Relaxed structures from a DFT study of an adlayer of N(CH3)2 on Si-terminated Mo3Si(110)

They can include metastable forms and reference structures, such as a clean host or a free molecule. Learned potentials proposed many of the starting structures, and made any amorphous part.

A slab (C10H30Mo48N5Si24), relaxed in rev-vdW-DF2 with the first 32 atoms held:
117
Lattice="11.9807 0 0 -3.9936 11.2955 0 0 0 25" pbc="T T F"
Si 5.99 0 6
Si 9.984 1.412 6
Si 1.997 2.824 6
Si 5.99 4.236 6
Si -1.997 5.648 6
Si 1.997 7.06 6
Si 5.99 8.472 6
Si -1.997 9.884 6
Mo 0.499 0.706 6.865
Mo 3.494 0.706 6.865
Mo -0.499 3.53 6.865
Mo 8.486 3.53 6.865
Mo 4.493 6.354 6.865
Mo 7.488 6.354 6.865
Mo 0.499 9.178 6.865
Mo 3.494 9.178 6.865
Mo 7.987 0.706 7.729
Mo 5.99 2.118 7.729
Mo 3.994 3.53 7.729
Mo 1.997 4.942 7.729
Mo 0 6.354 7.729
Mo -1.997 7.766 7.729
Mo 7.987 9.178 7.729
Mo 5.99 10.589 7.729
Mo 1.498 2.118 8.594
Mo 10.483 2.118 8.594
Mo 6.489 4.942 8.594
Mo 9.485 4.942 8.594
Mo 2.496 7.766 8.594
Mo 5.491 7.766 8.594
Mo -1.498 10.589 8.594
Mo 1.498 10.589 8.594
Si 0.005 0.009 9.441
Si 3.992 1.407 9.429
Si 7.991 2.834 9.44
Si -0.006 4.221 9.437
Si 7.983 7.056 9.432
Si 0.009 8.476 9.438
Si 3.998 9.886 9.449
Si 3.983 5.631 9.456
Mo 9.426 0.659 10.347
Mo 6.577 0.774 10.296
Mo 5.449 3.46 10.332
Mo 2.533 3.595 10.346
Mo 1.438 6.276 10.318
Mo -1.431 6.443 10.29
Mo -2.533 9.099 10.327
Mo 6.53 9.267 10.327
Mo 9.991 3.536 11.121
Mo 5.98 6.351 11.137
Mo 3.977 7.733 11.129
Mo 0.003 10.585 11.119
Mo 1.994 0.705 11.16
Mo -0.005 2.114 11.169
Mo 7.985 4.946 11.155
Mo 1.992 9.16 11.152
Mo 4.426 1.994 11.999
Mo 8.386 7.693 12.019
Mo 7.571 10.699 12.034
Mo 7.579 2.271 12.134
Mo 0.441 4.857 12.076
Mo 3.553 5 12.146
Mo -0.421 7.89 12.142
Mo 4.439 10.473 12.088
Si 6.063 0.089 12.636
Si -1.933 5.759 12.626
Si 5.992 4.172 12.745
Si 1.933 6.951 12.7
Si 5.982 8.489 12.722
Si 9.927 1.379 12.806
Si 2.041 2.849 12.838
Si -2.028 9.846 12.754
N 8.736 2.061 14.144
H 9.605 3.996 14.212
N 5.026 4.625 14.226
N -1.154 8.949 14.153
N 5.231 9.295 14.208
H 3.461 8.136 14.314
H 0.569 10.175 14.272
H 5.661 6.627 14.373
N 1.701 2.517 14.543
H 4.519 2.599 14.584
H 9.069 7.834 14.599
H 7.99 0.166 14.707
H 2.989 0.872 14.675
H 0.32 4.101 14.705
H 7.018 10.364 14.652
C 9.03 3.317 14.852
C -0.054 9.55 14.924
C 5.414 5.784 15.029
C 4.086 8.764 14.962
H 1.305 0.511 15.138
C 8.147 1.158 15.142
H -0.346 2.487 15.094
C 4.675 3.536 15.143
H 8.087 3.819 15.131
C -2.014 8.225 15.105
C 2.105 1.287 15.18
C 0.558 3.128 15.178
C 6.213 9.822 15.173
H 0.578 8.75 15.347
H 3.465 9.593 15.344
H 7.167 1.55 15.466
H -1.467 7.369 15.535
H 3.741 3.772 15.677
H 6.3 5.558 15.657
H 4.582 6.064 15.694
H 6.667 8.992 15.748
H 9.608 3.116 15.772
H 4.423 8.17 15.828
H -0.445 10.166 15.755
H 5.488 3.368 15.877
H -2.334 8.901 15.921
H 5.731 10.509 15.883
H 8.803 1.085 16.03
H 2.354 1.459 16.246
H 0.752 3.312 16.253

A slab (C10H30Mo48N5Si24), relaxed in rev-vdW-DF2 with the first 32 atoms held:
117
Lattice="11.9807 0 0 -3.9936 11.2955 0 0 0 25" pbc="T T F"
Si 5.99 0 6
Si 9.984 1.412 6
Si 1.997 2.824 6
Si 5.99 4.236 6
Si -1.997 5.648 6
Si 1.997 7.06 6
Si 5.99 8.472 6
Si -1.997 9.884 6
Mo 0.499 0.706 6.865
Mo 3.494 0.706 6.865
Mo -0.499 3.53 6.865
Mo 8.486 3.53 6.865
Mo 4.493 6.354 6.865
Mo 7.488 6.354 6.865
Mo 0.499 9.178 6.865
Mo 3.494 9.178 6.865
Mo 7.987 0.706 7.729
Mo 5.99 2.118 7.729
Mo 3.994 3.53 7.729
Mo 1.997 4.942 7.729
Mo 0 6.354 7.729
Mo -1.997 7.766 7.729
Mo 7.987 9.178 7.729
Mo 5.99 10.589 7.729
Mo 1.498 2.118 8.594
Mo 10.483 2.118 8.594
Mo 6.489 4.942 8.594
Mo 9.485 4.942 8.594
Mo 2.496 7.766 8.594
Mo 5.491 7.766 8.594
Mo -1.498 10.589 8.594
Mo 1.498 10.589 8.594
Si -0.004 0.008 9.444
Si 4 1.402 9.428
Si 4.006 5.652 9.433
Si -0.002 8.476 9.431
Si 4 9.872 9.434
Si 7.991 2.823 9.45
Si -0.004 4.235 9.45
Si 7.99 7.057 9.45
Mo 9.441 0.634 10.347
Mo 6.554 0.786 10.309
Mo 5.45 3.452 10.344
Mo 2.556 3.618 10.283
Mo 1.47 6.28 10.333
Mo -1.455 6.432 10.331
Mo -2.561 9.121 10.336
Mo 6.569 9.248 10.307
Mo 1.999 0.708 11.112
Mo 5.993 6.337 11.133
Mo 1.999 9.156 11.131
Mo 0.005 2.129 11.163
Mo 9.978 3.523 11.159
Mo 7.976 4.913 11.157
Mo 3.986 7.737 11.157
Mo -0.008 10.575 11.163
Mo 4.41 1.977 12.014
Mo -0.406 7.88 12.01
Mo 4.424 10.444 12.015
Mo 0.466 4.911 12.075
Mo 3.574 5.041 12.109
Mo 8.428 7.638 12.1
Mo 7.59 10.759 12.147
Mo 7.559 2.213 12.174
Si 2.058 2.941 12.633
Si 6.071 8.553 12.649
Si 6.046 0.067 12.658
Si -1.946 5.668 12.726
Si 9.977 1.35 12.758
Si 5.959 4.169 12.765
Si -2.056 9.817 12.773
Si 1.987 7.013 12.864
N 4.795 4.681 14.141
N -3.148 10.537 14.146
H 1.956 1.047 14.172
N 8.882 1.782 14.186
N 9.258 6.551 14.163
H 7.515 5.381 14.341
H 5.424 6.697 14.279
H 9.517 3.779 14.368
H 2.81 9.302 14.394
H 4.426 11.03 14.543
H 4.357 2.643 14.577
N 1.911 7.421 14.596
H -0.902 7.589 14.566
H 7.879 8.746 14.745
C 1.328 0.446 14.839
C 4.969 5.923 14.909
C 9.214 2.945 15.012
C 8.163 6.006 14.967
C 8.499 0.688 15.09
C 4.4 3.621 15.082
H 0.964 5.613 15.103
C -1.744 7.121 15.102
H 0.477 1.066 15.172
H 3.991 6.289 15.244
C 2.458 8.625 15.183
C 8.151 9.721 15.161
H 7.567 6.83 15.39
H 7.518 0.898 15.55
H 3.4 3.831 15.499
H 7.222 10.23 15.474
H 8.332 3.239 15.605
C 1.45 6.474 15.59
H 1.93 0.159 15.723
H 10.045 2.716 15.708
H -1.345 6.319 15.747
H -2.213 7.878 15.746
H 8.547 5.404 15.81
H 5.603 5.749 15.798
H 1.695 9.161 15.783
H 9.257 0.563 15.888
H 5.133 3.552 15.909
H 3.313 8.401 15.856
H -3.191 9.594 16.055
H 2.279 6.088 16.218
H 0.728 6.951 16.279

A slab (C12H36Mo48N6Si24), relaxed in rev-vdW-DF2 with the first 32 atoms held:
126
Lattice="11.9807 0 0 -3.9936 11.2955 0 0 0 25" pbc="T T F"
Si 5.99 0 6
Si 9.984 1.412 6
Si 1.997 2.824 6
Si 5.99 4.236 6
Si -1.997 5.648 6
Si 1.997 7.06 6
Si 5.99 8.472 6
Si -1.997 9.884 6
Mo 0.499 0.706 6.865
Mo 3.494 0.706 6.865
Mo -0.499 3.53 6.865
Mo 8.486 3.53 6.865
Mo 4.493 6.354 6.865
Mo 7.488 6.354 6.865
Mo 0.499 9.178 6.865
Mo 3.494 9.178 6.865
Mo 7.987 0.706 7.729
Mo 5.99 2.118 7.729
Mo 3.994 3.53 7.729
Mo 1.997 4.942 7.729
Mo 0 6.354 7.729
Mo -1.997 7.766 7.729
Mo 7.987 9.178 7.729
Mo 5.99 10.589 7.729
Mo 1.498 2.118 8.594
Mo 10.483 2.118 8.594
Mo 6.489 4.942 8.594
Mo 9.485 4.942 8.594
Mo 2.496 7.766 8.594
Mo 5.491 7.766 8.594
Mo -1.498 10.589 8.594
Mo 1.498 10.589 8.594
Si 0.003 0.004 9.442
Si 7.997 2.833 9.434
Si -0.003 4.224 9.432
Si 3.996 5.649 9.443
Si 0.011 8.483 9.435
Si 3.992 9.873 9.437
Si 3.996 1.408 9.457
Si 7.987 7.057 9.458
Mo 9.418 0.637 10.322
Mo 6.548 0.79 10.293
Mo 5.47 3.466 10.347
Mo 2.545 3.587 10.327
Mo 1.431 6.285 10.319
Mo -1.443 6.442 10.289
Mo -2.516 9.114 10.347
Mo 6.539 9.238 10.326
Mo 9.984 3.523 11.116
Mo 1.997 9.169 11.121
Mo 2 0.704 11.162
Mo -0.002 2.096 11.153
Mo 7.979 4.941 11.16
Mo 5.991 6.349 11.165
Mo 3.99 7.742 11.151
Mo -0.007 10.588 11.162
Mo 0.416 4.813 12.004
Mo 3.547 4.989 12.036
Mo 4.414 10.461 12.022
Mo 7.551 10.649 12.029
Mo 4.476 2.106 12.081
Mo 7.562 2.242 12.105
Mo 8.47 7.757 12.084
Mo -0.426 7.88 12.104
Si 6.047 0.096 12.639
Si -1.944 5.745 12.633
Si 9.944 1.324 12.728
Si 1.962 6.97 12.725
Si 2.018 2.851 12.805
Si 6.019 8.497 12.783
Si 5.994 4.227 12.898
Si -1.987 9.873 12.898
N 8.841 1.914 14.107
N 0.847 7.517 14.107
H 9.814 3.792 14.238
H 1.706 9.447 14.257
H 3.047 0.847 14.389
H -0.25 1.919 14.426
H 6.962 6.519 14.401
H 3.691 7.712 14.411
N 5.431 8.885 14.43
N 1.48 3.107 14.487
N 6.116 4.61 14.636
H 0.293 5.517 14.582
N -1.851 10.262 14.633
H 4.24 11.238 14.616
C 9.148 3.156 14.834
H 3.083 4.402 14.927
C 1.118 8.746 14.864
H 7.073 10.142 14.857
H 8.221 3.705 15.022
C 8.329 0.935 15.08
C 0.364 6.505 15.062
C 4.352 8.213 15.13
H 0.17 9.223 15.124
C 2.895 0.084 15.166
C 0.399 2.415 15.16
H 5.207 2.803 15.207
C 6.805 5.761 15.182
H -2.841 8.501 15.209
H 7.334 1.24 15.442
C 2.361 3.75 15.445
H -0.638 6.777 15.433
C 6.339 9.509 15.381
H -0.096 11.084 15.542
H 7.801 5.505 15.602
H -0.198 3.135 15.747
C 5.7 3.675 15.663
H 3.771 8.95 15.711
C -2.318 9.356 15.664
H 9.635 2.927 15.798
H 4.727 7.453 15.842
H 1.67 8.517 15.792
H 9.016 0.87 15.943
H 0.769 1.646 15.865
H 1.058 6.438 15.919
H 2.36 0.54 16.018
H 2.925 3.003 16.036
H 6.22 6.207 16.007
H 6.887 8.746 15.966
H 5.777 10.133 16.096
H 1.778 4.361 16.156
H 6.56 3.311 16.262
H -1.484 8.959 16.278
H 4.996 4.152 16.371
H -3.01 9.868 16.36

A slab (C12H36Mo48N6Si24), relaxed in rev-vdW-DF2 with the first 32 atoms held:
126
Lattice="11.9807 0 0 -3.9936 11.2955 0 0 0 25" pbc="T T F"
Si 5.99 0 6
Si 9.984 1.412 6
Si 1.997 2.824 6
Si 5.99 4.236 6
Si -1.997 5.648 6
Si 1.997 7.06 6
Si 5.99 8.472 6
Si -1.997 9.884 6
Mo 0.499 0.706 6.865
Mo 3.494 0.706 6.865
Mo -0.499 3.53 6.865
Mo 8.486 3.53 6.865
Mo 4.493 6.354 6.865
Mo 7.488 6.354 6.865
Mo 0.499 9.178 6.865
Mo 3.494 9.178 6.865
Mo 7.987 0.706 7.729
Mo 5.99 2.118 7.729
Mo 3.994 3.53 7.729
Mo 1.997 4.942 7.729
Mo 0 6.354 7.729
Mo -1.997 7.766 7.729
Mo 7.987 9.178 7.729
Mo 5.99 10.589 7.729
Mo 1.498 2.118 8.594
Mo 10.483 2.118 8.594
Mo 6.489 4.942 8.594
Mo 9.485 4.942 8.594
Mo 2.496 7.766 8.594
Mo 5.491 7.766 8.594
Mo -1.498 10.589 8.594
Mo 1.498 10.589 8.594
Si 3.988 1.416 9.426
Si 7.983 2.814 9.441
Si 0.001 4.22 9.432
Si 4.001 5.654 9.427
Si 7.977 7.054 9.444
Si 0.006 8.477 9.441
Si 3.986 9.864 9.443
Si 0.005 0 9.455
Mo 9.441 0.604 10.296
Mo 6.542 0.747 10.337
Mo 5.452 3.476 10.313
Mo 1.453 6.262 10.288
Mo -1.444 6.418 10.321
Mo -2.556 9.122 10.322
Mo 6.515 9.244 10.34
Mo 2.55 3.628 10.359
Mo 9.957 3.515 11.115
Mo 7.974 4.931 11.145
Mo 3.975 7.727 11.138
Mo 2.03 0.751 11.151
Mo -0.01 2.123 11.159
Mo 5.968 6.336 11.179
Mo 1.995 9.183 11.155
Mo 0.014 10.603 11.154
Mo 4.523 2.031 11.996
Mo 8.425 7.671 12.022
Mo -0.479 7.875 12.017
Mo 7.504 2.133 12.065
Mo 0.355 4.872 12.082
Mo 4.387 10.449 12.107
Mo 7.575 10.68 12.06
Mo 3.572 4.974 12.221
Si 9.9 1.299 12.645
Si 1.89 6.97 12.64
Si 1.967 2.937 12.714
Si 9.962 5.668 12.749
Si -2.014 9.897 12.741
Si 6.026 4.205 12.839
Si 6.035 8.52 12.777
Si 2.022 11.286 12.889
N 5.052 9.375 14.13
H 4.16 1.904 14.232
N 2.909 3.664 14.165
N -0.976 5.181 14.21
H 3.518 7.916 14.226
H 1.523 1.084 14.316
H 10.401 3.155 14.278
N -2.842 10.313 14.308
H 0.294 9.558 14.424
N 6.32 4.608 14.547
H 4.791 6.036 14.629
N 1.708 11.091 14.632
H 8.016 3.377 14.677
H 1.47 5.095 14.714
H -0.551 7.212 14.653
H 8.686 8.291 14.749
H 6.651 10.664 14.66
C 3.805 2.736 14.878
C -1.182 3.927 14.949
C 4.002 8.659 14.87
C 1.312 0.276 15.029
H 7.051 1.324 15.126
H 8.299 5.086 15.11
C 5.726 5.777 15.146
H 6.397 6.666 15.075
C 5.763 10.208 15.114
C 7.565 4.25 15.176
C 2.237 4.48 15.19
C -0.742 6.263 15.179
H 3.241 9.375 15.205
C 0.778 10.153 15.213
H 4.692 3.258 15.264
C -3.017 9.221 15.271
H -0.227 3.565 15.36
H 5.102 11.016 15.468
H 0.382 0.524 15.573
C 6.35 0.633 15.618
H 3.255 2.254 15.708
H 2.967 5.143 15.684
H 2.131 0.22 15.77
H 10.1 4.071 15.792
H 0.125 6.045 15.823
H -1.628 6.393 15.831
H 4.432 8.15 15.753
H -2.081 9.041 15.835
H -0.009 10.674 15.796
H 1.279 9.45 15.913
H 1.786 3.835 15.968
H 8.175 9.469 15.998
H 6.061 9.594 15.984
H 5.616 1.234 16.192
H 7.422 4.009 16.249
H 5.505 5.608 16.22
H 6.917 0.029 16.356

A slab (C12H36Mo48N6Si24), relaxed in rev-vdW-DF2 with the first 32 atoms held:
126
Lattice="11.9807 0 0 -3.9936 11.2955 0 0 0 25" pbc="T T F"
Si 5.99 0 6
Si 9.984 1.412 6
Si 1.997 2.824 6
Si 5.99 4.236 6
Si -1.997 5.648 6
Si 1.997 7.06 6
Si 5.99 8.472 6
Si -1.997 9.884 6
Mo 0.499 0.706 6.865
Mo 3.494 0.706 6.865
Mo -0.499 3.53 6.865
Mo 8.486 3.53 6.865
Mo 4.493 6.354 6.865
Mo 7.488 6.354 6.865
Mo 0.499 9.178 6.865
Mo 3.494 9.178 6.865
Mo 7.987 0.706 7.729
Mo 5.99 2.118 7.729
Mo 3.994 3.53 7.729
Mo 1.997 4.942 7.729
Mo 0 6.354 7.729
Mo -1.997 7.766 7.729
Mo 7.987 9.178 7.729
Mo 5.99 10.589 7.729
Mo 1.498 2.118 8.594
Mo 10.483 2.118 8.594
Mo 6.489 4.942 8.594
Mo 9.485 4.942 8.594
Mo 2.496 7.766 8.594
Mo 5.491 7.766 8.594
Mo -1.498 10.589 8.594
Mo 1.498 10.589 8.594
Si 0.001 -0.001 9.441
Si 7.999 2.837 9.435
Si 0.001 4.23 9.445
Si 3.996 5.655 9.436
Si 0.008 8.478 9.434
Si 3.991 9.872 9.429
Si 3.991 1.412 9.458
Si 7.994 7.054 9.456
Mo 9.417 0.638 10.319
Mo 6.542 0.797 10.283
Mo 5.472 3.468 10.343
Mo 2.547 3.6 10.324
Mo 1.427 6.285 10.331
Mo -1.43 6.429 10.302
Mo -2.519 9.112 10.346
Mo 6.538 9.235 10.326
Mo -0.011 2.091 11.145
Mo 9.985 3.52 11.13
Mo 1.997 9.173 11.112
Mo 1.994 0.694 11.163
Mo 7.983 4.942 11.164
Mo 5.998 6.356 11.156
Mo 3.992 7.746 11.152
Mo -0.01 10.589 11.157
Mo 3.578 5.029 12.015
Mo 4.405 10.459 11.996
Mo 7.532 10.635 12.039
Mo 4.481 2.112 12.086
Mo 7.557 2.225 12.104
Mo 0.425 4.796 12.074
Mo 8.469 7.748 12.08
Mo -0.427 7.906 12.109
Si 6.04 0.1 12.626
Si -1.933 5.741 12.65
Si 9.946 1.323 12.726
Si 2.042 2.834 12.73
Si 1.943 6.983 12.735
Si 6.008 8.498 12.811
Si 6.005 4.223 12.893
Si -2.002 9.88 12.896
N 8.806 1.837 14.109
N 0.84 7.631 14.105
H 1.93 9.446 14.22
H -0.398 2.316 14.332
N 1.332 3.509 14.262
H 9.503 3.83 14.28
H 2.912 0.9 14.395
H 7.113 6.466 14.377
H 3.767 7.489 14.422
N 5.48 8.699 14.503
N 6.121 4.63 14.625
N -1.91 10.279 14.633
H 4.314 11.108 14.555
H 3.042 4.694 14.691
H 0.13 5.714 14.663
C 1.185 8.885 14.799
C 9.031 3.054 14.896
H 0.29 9.508 14.906
C 8.346 0.798 15.045
C 0.276 2.844 15.018
H 7.056 10.022 14.952
C 0.271 6.709 15.102
C 2.696 0.17 15.189
H 5.041 2.924 15.198
C 2.285 4.087 15.215
C 6.926 5.712 15.155
C 4.404 7.989 15.164
H -2.758 8.446 15.215
H 8.066 3.425 15.252
H 7.332 1.038 15.41
H -0.712 7.074 15.439
H 7.912 5.371 15.531
C 6.346 9.354 15.466
H -0.295 3.595 15.588
H 0.687 2.113 15.739
C 5.587 3.763 15.655
C -2.299 9.34 15.664
H -0.34 11.242 15.708
H 9.669 2.84 15.772
H 2.801 3.287 15.774
H 1.601 8.667 15.798
H 3.793 8.694 15.754
H 2.031 0.638 15.939
H 9.034 0.742 15.908
H 1.762 4.724 15.943
H 4.78 7.219 15.864
H 6.414 6.196 16.005
H 0.939 6.642 15.98
H 6.922 8.616 16.055
H 5.749 9.95 16.179
H 6.383 3.339 16.301
H 4.897 4.315 16.323
H -1.428 9.018 16.271
H -3.024 9.797 16.364

A slab (C12H36Mo48N6Si24), relaxed in rev-vdW-DF2 with the first 32 atoms held:
126
Lattice="11.9807 0 0 -3.9936 11.2955 0 0 0 25" pbc="T T F"
Si 5.99 0 6
Si 9.984 1.412 6
Si 1.997 2.824 6
Si 5.99 4.236 6
Si -1.997 5.648 6
Si 1.997 7.06 6
Si 5.99 8.472 6
Si -1.997 9.884 6
Mo 0.499 0.706 6.865
Mo 3.494 0.706 6.865
Mo -0.499 3.53 6.865
Mo 8.486 3.53 6.865
Mo 4.493 6.354 6.865
Mo 7.488 6.354 6.865
Mo 0.499 9.178 6.865
Mo 3.494 9.178 6.865
Mo 7.987 0.706 7.729
Mo 5.99 2.118 7.729
Mo 3.994 3.53 7.729
Mo 1.997 4.942 7.729
Mo 0 6.354 7.729
Mo -1.997 7.766 7.729
Mo 7.987 9.178 7.729
Mo 5.99 10.589 7.729
Mo 1.498 2.118 8.594
Mo 10.483 2.118 8.594
Mo 6.489 4.942 8.594
Mo 9.485 4.942 8.594
Mo 2.496 7.766 8.594
Mo 5.491 7.766 8.594
Mo -1.498 10.589 8.594
Mo 1.498 10.589 8.594
Si 0.003 0.004 9.441
Si 7.996 2.833 9.434
Si -0.003 4.224 9.432
Si 3.996 5.649 9.443
Si 0.011 8.483 9.435
Si 3.992 9.874 9.438
Si 3.997 1.408 9.457
Si 7.987 7.058 9.458
Mo 9.417 0.637 10.322
Mo 6.549 0.789 10.294
Mo 5.469 3.466 10.347
Mo 2.545 3.587 10.327
Mo 1.431 6.285 10.319
Mo -1.443 6.443 10.288
Mo -2.516 9.115 10.346
Mo 6.539 9.239 10.326
Mo 9.984 3.523 11.116
Mo 1.997 9.169 11.123
Mo 2.001 0.705 11.161
Mo -0.002 2.096 11.153
Mo 7.978 4.941 11.16
Mo 5.991 6.348 11.164
Mo 3.989 7.742 11.151
Mo -0.007 10.589 11.162
Mo 0.415 4.813 12.002
Mo 3.545 4.989 12.037
Mo 4.414 10.46 12.026
Mo 7.553 10.651 12.027
Mo 4.476 2.106 12.081
Mo 7.562 2.244 12.105
Mo 8.471 7.758 12.084
Mo -0.427 7.878 12.104
Si 6.048 0.096 12.64
Si -1.945 5.746 12.632
Si 9.943 1.324 12.729
Si 1.962 6.97 12.724
Si 2.018 2.852 12.806
Si 6.021 8.496 12.778
Si 5.993 4.229 12.898
Si -1.986 9.873 12.898
N 8.841 1.922 14.106
N 0.844 7.51 14.108
H 9.833 3.79 14.236
H 1.675 9.453 14.261
H 3.054 0.846 14.39
H -0.237 1.891 14.424
H 6.956 6.525 14.396
H 3.68 7.736 14.403
N 5.42 8.909 14.416
N 1.482 3.092 14.491
N 6.114 4.616 14.635
H 0.3 5.506 14.577
N -1.85 10.263 14.632
H 4.228 11.252 14.622
C 9.153 3.165 14.829
H 7.066 10.162 14.843
H 3.074 4.4 14.933
C 1.11 8.737 14.871
H 8.231 3.727 15.003
C 8.323 0.949 15.082
C 0.366 6.493 15.059
C 4.345 8.235 15.12
C 2.907 0.079 15.164
C 0.407 2.39 15.161
H 5.211 2.806 15.21
C 6.797 5.77 15.179
H -2.853 8.51 15.207
H 0.158 9.193 15.152
H 7.33 1.262 15.444
H -0.638 6.761 15.431
C 6.331 9.529 15.367
C 2.358 3.741 15.45
H -0.082 11.073 15.527
H 7.792 5.517 15.604
C 5.702 3.682 15.664
H 3.767 8.97 15.706
C -2.326 9.362 15.663
H 9.629 2.938 15.798
H -0.197 3.102 15.75
H 4.724 7.473 15.828
H 1.68 8.508 15.788
H 9.01 0.883 15.946
H 0.782 1.621 15.862
H 1.06 6.428 15.917
H 6.878 8.763 15.948
H 2.383 0.532 16.024
H 2.929 2.998 16.04
H 6.209 6.218 16
H 5.773 10.153 16.084
H 1.77 4.345 16.163
H 6.563 3.323 16.263
H -1.498 8.96 16.281
H 4.996 4.157 16.371
H -3.018 9.88 16.355

A slab (C14H42Mo48N7Si24), relaxed in rev-vdW-DF2 with the first 32 atoms held:
135
Lattice="11.9807 0 0 -3.9936 11.2955 0 0 0 25" pbc="T T F"
Si 5.99 0 6
Si 9.984 1.412 6
Si 1.997 2.824 6
Si 5.99 4.236 6
Si -1.997 5.648 6
Si 1.997 7.06 6
Si 5.99 8.472 6
Si -1.997 9.884 6
Mo 0.499 0.706 6.865
Mo 3.494 0.706 6.865
Mo -0.499 3.53 6.865
Mo 8.486 3.53 6.865
Mo 4.493 6.354 6.865
Mo 7.488 6.354 6.865
Mo 0.499 9.178 6.865
Mo 3.494 9.178 6.865
Mo 7.987 0.706 7.729
Mo 5.99 2.118 7.729
Mo 3.994 3.53 7.729
Mo 1.997 4.942 7.729
Mo 0 6.354 7.729
Mo -1.997 7.766 7.729
Mo 7.987 9.178 7.729
Mo 5.99 10.589 7.729
Mo 1.498 2.118 8.594
Mo 10.483 2.118 8.594
Mo 6.489 4.942 8.594
Mo 9.485 4.942 8.594
Mo 2.496 7.766 8.594
Mo 5.491 7.766 8.594
Mo -1.498 10.589 8.594
Mo 1.498 10.589 8.594
Si 0.002 0.001 9.438
Si 3.989 1.412 9.434
Si 8.002 2.851 9.44
Si -0.013 4.234 9.439
Si 4.002 5.655 9.45
Si -0.005 8.459 9.435
Si 4.002 9.869 9.411
Si 7.986 7.053 9.475
Mo 9.426 0.641 10.307
Mo 6.545 0.804 10.257
Mo 5.455 3.468 10.347
Mo 2.534 3.587 10.313
Mo 1.437 6.285 10.318
Mo -2.518 9.119 10.333
Mo 6.541 9.227 10.333
Mo -1.468 6.422 10.356
Mo -0.004 2.111 11.136
Mo 2.011 9.184 11.072
Mo -0.009 10.589 11.125
Mo 1.99 0.704 11.156
Mo 9.981 3.536 11.16
Mo 7.986 4.931 11.189
Mo 5.995 6.325 11.205
Mo 4.01 7.744 11.164
Mo 4.428 2.039 12.024
Mo 0.423 4.832 12.02
Mo 3.51 4.967 12.035
Mo 4.408 10.466 11.96
Mo 7.55 10.659 12.02
Mo 7.544 2.199 12.091
Mo 8.44 7.769 12.085
Mo -0.404 7.898 12.065
Si 6.027 0.08 12.578
Si 9.938 1.327 12.707
Si 2.016 7.009 12.696
Si 2.012 2.871 12.811
Si 6.007 8.526 12.84
Si 5.957 4.137 12.893
Si -1.864 5.717 12.879
Si -1.956 9.877 12.898
N 8.729 1.725 14.081
N 1.095 7.682 14.111
H 7.517 6.165 14.19
H 8.441 7.728 14.205
H 2.277 9.442 14.195
H 3.048 0.933 14.31
H 9.522 3.637 14.291
H 0.418 1.017 14.421
H 4.408 10.956 14.443
N 1.366 2.914 14.471
N 9.598 5.968 14.58
N 5.735 8.726 14.598
N -1.612 10.257 14.617
N 5.75 4.203 14.665
H 0.474 5.77 14.714
C 8.358 6.692 14.667
H 3.854 7.801 14.731
C 1.44 8.973 14.727
H 0.582 9.65 14.674
H 5.696 2.109 14.844
H 5.545 6.274 14.768
H 7.547 9.781 14.828
H -0.638 2.364 14.899
C 8.945 2.924 14.884
C 8.306 0.63 14.96
C 0.384 1.965 14.979
C 2.983 0.181 15.108
H 7.992 3.406 15.145
H 2.686 4.416 15.095
C 0.772 6.725 15.166
H 7.257 0.746 15.274
H -1.903 8.279 15.273
C 5.464 5.399 15.418
C 4.555 8.37 15.357
C 6.691 9.433 15.427
H 4.012 0.008 15.492
C 5.561 3.007 15.463
C 1.999 3.675 15.529
H -1.084 4.763 15.731
H 8.093 6.918 15.713
C -1.771 9.286 15.685
H 4.04 9.271 15.74
H 9.49 2.674 15.811
H 1.651 6.556 15.818
H -0.049 7.107 15.782
H 1.733 8.829 15.781
H 2.401 0.603 15.949
H 8.944 0.61 15.862
H 4.55 2.974 15.903
H 4.443 5.374 15.851
C 10.031 5.426 15.854
H 6.234 10.314 15.913
H 0.578 1.746 16.044
H 1.252 4.21 16.143
H 2.568 3.017 16.214
H 4.816 7.759 16.242
H 7.071 8.781 16.239
H 6.281 2.968 16.306
H 9.227 4.849 16.345
H 6.168 5.525 16.269
H -0.869 9.269 16.327
H -2.627 9.53 16.346
H -1.667 6.231 16.559
